Relaxed structures: Pnnm OsP2(010) on Pn-3m Cu2O(111)

2 cells of OsP2(010) on 1 of Cu2O(111), with [101] along [10-1]; the film is strained by +2.3% and +2.1% in the plane and −0.3% along its normal. The learned potential PET-MAD placed the film on the substrate, for up to three pairs of terminations. DFT then relaxed up to 6 Å on each side of the interface, with the rest of the substrate held and the rest of the film rigid, and the same atoms of each slab alone.

The interface (36 Cu, 18 O, 16 Os and 32 P atoms), relaxed in r2SCAN+rVV10:
102
Lattice="5.996 0 0 -2.998 5.1927 0 0 0 57.6" pbc="T T F"
O 2.999 1.243 6.877
Cu 1.519 0.443 7.531
Cu 4.487 0.474 7.548
Cu 2.973 2.923 7.543
Cu 0.066 2.376 7.76
O 2.997 4.707 8.034
O -0.016 3.453 9.323
Cu 3.002 4.97 9.872
Cu -0.008 5.177 9.901
Cu -1.496 2.603 9.988
Cu 1.473 2.617 9.995
O 2.985 1.713 10.508
O 0 0 11.707
Cu 0 1.731 12.319
Cu 2.998 1.731 12.319
Cu -1.499 4.327 12.319
Cu 1.499 4.327 12.319
O 0 3.462 12.931
O 2.998 1.731 14.155
Cu 1.499 0.865 14.767
Cu 4.497 0.865 14.767
Cu 0 3.462 14.767
Cu 2.998 3.462 14.767
O 0 0 15.378
O 0 3.462 16.602
Cu 0 0 17.214
Cu 2.998 0 17.214
Cu -1.499 2.596 17.214
Cu 1.499 2.596 17.214
O 2.998 1.731 17.826
O 0 0 19.05
Cu 0 1.731 19.662
Cu 2.998 1.731 19.662
Cu -1.499 4.327 19.662
Cu 1.499 4.327 19.662
O 0 3.462 20.274
O 2.998 1.731 21.498
Cu 1.499 0.865 22.11
Cu 4.497 0.865 22.11
Cu 0 3.462 22.11
Cu 2.998 3.462 22.11
O -2.997 5.192 22.666
O -0.018 3.458 23.951
Cu 5.971 0.028 24.481
Cu 2.969 0 24.572
Cu 1.487 2.591 24.575
Cu 4.461 2.593 24.565
O 2.976 1.719 25.218
O 5.884 0.063 26.281
Cu -0.019 1.789 26.891
Cu -1.583 4.453 26.892
Cu 2.795 1.944 27.135
Cu 1.394 4.301 27.085
O -0.217 3.47 27.606
P 4.12 0.896 28.802
P 2.717 3.315 28.895
Os 0.388 0.351 29.594
Os -1.005 3.011 29.672
P 1.204 2.512 30.335
P -0.313 5.184 30.301
P 2.718 5.158 31.724
P 4.255 2.585 31.757
Os 3.479 0.414 32.485
Os 1.979 2.997 32.494
P 1.231 0.836 33.215
P -0.26 3.443 33.239
P 4.226 0.846 34.676
P 2.727 3.442 34.676
Os 0.484 0.406 35.418
Os -1.015 3.003 35.418
P 1.242 2.573 36.154
P -0.258 5.169 36.154
P 4.235 2.577 37.615
P 2.736 5.173 37.615
Os 3.484 0.41 38.354
Os 1.985 3.006 38.354
P 1.227 0.842 39.095
P -0.272 3.438 39.095
P 4.226 0.846 40.551
P 2.727 3.442 40.551
Os 0.484 0.406 41.294
Os -1.015 3.003 41.294
P 1.242 2.573 42.029
P -0.258 5.169 42.029
P 4.235 2.577 43.49
P 2.736 5.173 43.49
Os 3.484 0.41 44.229
Os 1.985 3.006 44.229
P 1.227 0.842 44.97
P -0.272 3.438 44.97
P 4.25 0.855 46.425
P 2.751 3.451 46.425
Os 0.48 0.409 47.152
Os -1.019 3.006 47.152
P 1.245 2.582 47.895
P -0.254 5.179 47.895
P 4.176 2.548 49.361
P 2.677 5.144 49.361
Os 3.405 0.372 49.989
Os 1.906 2.968 49.989
P 1.222 0.839 50.76
P -0.277 3.435 50.76

The strained slab of Pnnm OsP2(010) alone (16 Os and 32 P atoms), relaxed in r2SCAN+rVV10:
48
Lattice="5.996 0 0 -2.998 5.1927 0 0 0 35.84" pbc="T T F"
P 4.231 0.845 6.892
P 2.732 3.442 6.892
Os 0.411 0.37 7.789
Os -1.088 2.966 7.789
P 1.226 2.572 8.366
P -0.273 5.168 8.366
P 4.236 2.578 9.856
P 2.737 5.174 9.855
Os 3.479 0.411 10.588
Os 1.98 3.007 10.588
P 1.243 0.849 11.328
P -0.256 3.446 11.328
P 4.22 0.843 12.772
P 2.721 3.44 12.772
Os 0.478 0.404 13.515
Os -1.021 3.001 13.515
P 1.236 2.571 14.251
P -0.263 5.167 14.251
P 4.229 2.575 15.711
P 2.73 5.171 15.711
Os 3.478 0.408 16.451
Os 1.979 3.004 16.451
P 1.221 0.84 17.191
P -0.278 3.436 17.191
P 4.22 0.843 18.648
P 2.721 3.44 18.648
Os 0.478 0.404 19.39
Os -1.021 3.001 19.39
P 1.236 2.571 20.126
P -0.263 5.167 20.126
P 4.229 2.575 21.587
P 2.73 5.171 21.587
Os 3.478 0.408 22.326
Os 1.979 3.004 22.326
P 1.221 0.84 23.067
P -0.278 3.436 23.067
P 4.245 0.852 24.522
P 2.746 3.449 24.522
Os 0.475 0.407 25.249
Os -1.024 3.004 25.249
P 1.239 2.58 25.992
P -0.26 5.176 25.992
P 4.171 2.545 27.458
P 2.672 5.142 27.458
Os 3.399 0.369 28.086
Os 1.9 2.966 28.086
P 1.216 0.836 28.857
P -0.283 3.433 28.857
